Relaxed surfaces of Rb2OsO5 (Pnma)

Miller indices refer to the conventional cell with roughly a = 7.9 Å, b = 6.2 Å, c = 12.2 Å. A slab's termination, or an adsorbate's site, needn't be the most stable one. Unless it was free, the lattice is the bulk crystal's, which may come from another functional.

A (302) slab (100 O, 20 Os and 40 Rb atoms), relaxed in r2SCAN with the first 86 atoms held:
160
Lattice="6.2054 0 0 0 39.2457 0 0 0 30.7905" pbc="T T F"
Os 1.551 37.374 12.32
O 4.654 3.124 12.393
O 1.551 39.173 12.634
Rb 4.654 0.295 12.658
Os 1.551 6.96 12.749
O 3.151 17.368 12.747
O 6.157 17.368 12.747
O 3.151 27.156 12.757
O 6.157 27.156 12.757
Rb 1.551 2.901 12.891
O 4.654 12.496 12.979
O 1.551 12.615 13.005
Rb 4.654 22.21 13.092
O 0.048 7.743 13.237
O 3.054 7.743 13.237
Os 4.654 18.151 13.234
O 0.048 37.201 13.226
O 3.054 37.201 13.226
Rb 1.551 24.816 13.325
O 4.654 25.184 13.349
O 1.551 21.987 13.59
Os 4.654 26.983 13.663
Rb 1.551 33.507 13.816
Rb 4.654 9.992 14.146
O 4.654 19.654 14.141
O 4.654 28.737 14.066
O 4.654 33.275 14.103
O 1.551 19.592 14.246
Rb 1.551 29.254 14.241
O 1.551 5.971 14.284
O 1.551 10.509 14.321
Rb 4.654 5.739 14.571
Os 1.551 12.263 14.724
O 4.654 17.258 14.796
O 1.551 14.062 15.038
Rb 4.654 14.43 15.062
O 3.151 2.044 15.161
O 6.157 2.044 15.161
Os 1.551 21.095 15.153
O 3.151 31.503 15.15
O 6.157 31.503 15.15
Rb 1.551 17.036 15.295
O 4.654 26.631 15.382
O 1.551 26.749 15.408
Rb 4.654 36.345 15.495
O 0.048 12.09 15.63
O 3.054 12.09 15.63
O 0.048 21.877 15.64
O 3.054 21.877 15.64
Os 4.654 32.286 15.638
Rb 1.551 38.951 15.729
O 4.654 0.073 15.753
O 1.551 36.122 15.994
Os 4.654 1.872 16.067
Rb 1.551 8.396 16.219
O 4.654 3.626 16.47
O 4.654 8.164 16.506
Rb 4.654 24.126 16.55
O 4.654 33.788 16.545
Rb 1.551 4.143 16.644
O 1.551 33.727 16.649
O 1.551 20.105 16.688
O 1.551 24.643 16.724
Rb 4.654 19.873 16.975
Os 1.551 26.397 17.127
O 4.654 31.393 17.2
O 1.551 28.196 17.441
Rb 4.654 28.564 17.465
O 3.151 6.392 17.554
O 6.157 6.392 17.554
O 3.151 16.179 17.564
O 6.157 16.179 17.564
Os 1.551 35.229 17.556
Rb 1.551 31.17 17.699
O 4.654 1.52 17.786
O 1.551 1.638 17.812
Rb 4.654 11.233 17.899
Os 4.654 7.174 18.041
O 0.048 26.225 18.033
O 3.054 26.225 18.033
O 0.048 36.012 18.044
O 3.054 36.012 18.044
Rb 1.551 13.839 18.132
O 4.654 14.207 18.156
O 1.551 11.011 18.398
Os 4.654 16.006 18.47
O 3.155 37.849 7.955
O 6.153 37.849 7.955
Rb 4.654 33.192 8.287
O 1.551 32.893 8.678
Rb 1.551 35.723 8.816
O 4.654 35.938 8.784
Os 4.654 37.791 8.86
O 4.654 0.317 9.101
Rb 1.551 0.8 9.106
Rb 1.551 5.303 9.181
O 4.654 5.146 9.398
O 1.551 30.429 9.485
Os 1.551 31.978 10.241
O 3.147 3.28 10.326
O 6.161 3.28 10.326
O 3.151 12.697 10.315
O 6.157 12.697 10.315
O 3.148 32.693 10.593
O 6.16 32.693 10.593
O 4.654 37.61 10.62
O 1.551 37.75 10.609
Rb 4.654 7.992 10.748
Os 4.654 4.033 10.836
O 1.551 7.798 11.138
Rb 1.551 10.611 11.217
O 4.654 10.799 11.17
Os 4.654 12.649 11.218
O 4.654 14.426 11.43
Rb 1.551 14.893 11.479
Rb 1.551 19.317 11.546
O 4.654 19.186 11.735
Rb 4.654 35.096 11.659
O 4.654 5.504 11.826
O 1.551 5.443 11.868
O 1.551 31.307 11.926
O 1.551 35.616 11.891
Rb 4.654 30.856 12.216
Rb 1.551 22.525 18.574
O 4.654 8.691 18.923
O 4.654 17.764 18.9
O 4.654 22.073 18.865
O 1.551 8.63 18.964
Rb 1.551 18.284 19.131
O 1.551 34.194 19.056
Rb 4.654 34.063 19.245
Rb 4.654 38.487 19.311
O 1.551 38.954 19.361
Os 1.551 1.485 19.573
O 1.551 3.336 19.621
Rb 4.654 3.524 19.574
O 4.654 6.337 19.653
Rb 1.551 6.143 20.042
Os 1.551 10.102 19.954
O 4.654 15.63 20.182
O 1.551 15.77 20.171
O 0.045 20.687 20.197
O 3.057 20.687 20.197
O 0.049 1.437 20.475
O 3.054 1.437 20.475
O 0.044 10.855 20.464
O 3.059 10.855 20.464
Os 4.654 21.402 20.549
O 4.654 22.951 21.306
O 1.551 8.989 21.392
Rb 4.654 8.832 21.609
Rb 4.654 13.334 21.685
O 1.551 13.817 21.69
Os 1.551 15.59 21.931
O 1.551 17.443 22.006
Rb 4.654 17.657 21.975
O 4.654 20.488 22.112
Rb 1.551 20.188 22.504
O 0.052 15.532 22.835
O 3.051 15.532 22.835

A (104) slab (80 O, 16 Os and 32 Rb atoms), relaxed in r2SCAN with the first 71 atoms held:
128
Lattice="6.2054 0 0 0 33.6903 0 0 0 31.1505" pbc="T T F"
O 1.551 17.813 12.327
O 3.151 21.099 12.587
O 6.157 21.099 12.587
O 4.654 27.238 12.677
O 0.048 4.743 12.773
O 3.054 4.743 12.773
Os 1.551 3.847 12.99
Rb 1.551 27.437 13.185
O 4.654 2.115 13.309
Os 4.654 21.624 13.345
O 1.551 2.147 13.426
Os 1.551 16.328 13.39
Rb 4.654 10.515 13.55
Os 4.654 0.415 13.745
O 3.151 33.209 13.962
O 6.157 33.209 13.962
O 1.551 10.715 14.058
O 0.048 16.854 14.148
O 3.054 16.854 14.148
Rb 1.551 7.328 14.397
O 1.551 14.812 14.359
O 4.654 20.14 14.408
Rb 4.654 14.325 14.606
Rb 1.551 19.865 14.654
O 1.551 22.706 14.734
O 1.551 4.249 14.771
O 4.654 7.37 14.764
O 4.654 22.604 14.801
Rb 4.654 25.445 14.881
Rb 1.551 30.985 14.929
Rb 4.654 4.291 15.138
O 1.551 25.17 15.127
O 4.654 30.498 15.176
O 3.151 28.456 15.387
O 6.157 28.456 15.387
O 4.654 0.904 15.477
O 0.048 12.1 15.573
O 3.054 12.1 15.573
Os 1.551 11.204 15.79
Rb 1.551 1.104 15.985
O 4.654 9.472 16.109
Os 4.654 28.981 16.145
O 1.551 9.504 16.226
Os 1.551 23.685 16.19
Rb 4.654 17.872 16.35
Os 4.654 7.772 16.545
O 3.151 6.876 16.762
O 6.157 6.876 16.762
O 1.551 18.072 16.858
O 0.048 24.211 16.948
O 3.054 24.211 16.948
Rb 1.551 14.685 17.197
O 1.551 22.169 17.159
O 4.654 27.497 17.208
Rb 4.654 21.682 17.406
Rb 1.551 27.222 17.454
O 1.551 30.063 17.534
O 1.551 11.606 17.571
O 4.654 14.727 17.564
O 4.654 29.961 17.601
Rb 1.551 4.652 17.729
Rb 4.654 32.802 17.681
Rb 4.654 11.648 17.937
O 1.551 32.527 17.927
O 4.654 4.165 17.976
O 3.151 2.123 18.186
O 6.157 2.123 18.186
O 4.654 8.261 18.277
O 0.048 19.457 18.373
O 3.054 19.457 18.373
Os 1.551 18.561 18.59
Rb 4.654 29.587 8.186
O 1.551 29.605 8.463
Rb 1.551 26.683 8.855
O 4.654 26.728 9.101
O 0.076 31.191 9.851
O 3.027 31.191 9.851
Os 1.551 30.289 10.148
O 1.551 28.626 10.728
O 4.654 28.621 10.661
Rb 4.654 3.323 10.941
Os 4.654 26.864 10.92
O 3.148 25.964 11.045
O 6.16 25.964 11.045
O 1.551 3.342 11.253
Rb 1.551 33.677 11.589
O 1.551 15.343 11.947
O 1.551 30.796 11.898
O 4.654 0.044 11.972
Rb 1.551 23.5 12.12
Rb 4.654 18.333 12.198
Rb 4.654 30.797 12.309
O 4.654 23.139 12.389
Rb 1.551 8.439 18.823
O 4.654 16.841 18.837
Os 4.654 2.647 18.942
O 1.551 16.822 18.952
Os 1.551 31.034 18.996
Os 4.654 15.157 19.34
O 3.157 14.268 19.602
O 6.151 14.268 19.602
O 0.067 31.576 19.77
O 3.036 31.576 19.77
O 1.551 29.499 19.949
O 4.654 1.209 20.041
Rb 1.551 0.778 20.183
Rb 4.654 29.267 20.152
O 1.551 3.591 20.274
O 4.654 3.657 20.389
O 1.551 18.809 20.393
Rb 4.654 6.386 20.461
Rb 1.551 11.947 20.461
Rb 4.654 18.857 20.617
O 1.551 6.039 20.677
O 4.654 11.46 20.71
O 4.654 15.77 21.044
O 0.064 9.607 21.104
O 3.039 9.607 21.104
Rb 1.551 15.924 21.396
Os 1.551 4.544 21.749
Os 4.654 10.004 21.771
O 0.079 5.092 22.537
O 3.023 5.092 22.537
O 4.654 8.374 22.536
O 1.551 2.994 22.674
Rb 4.654 2.781 22.887
Rb 1.551 7.939 22.851
O 4.654 10.885 23.257
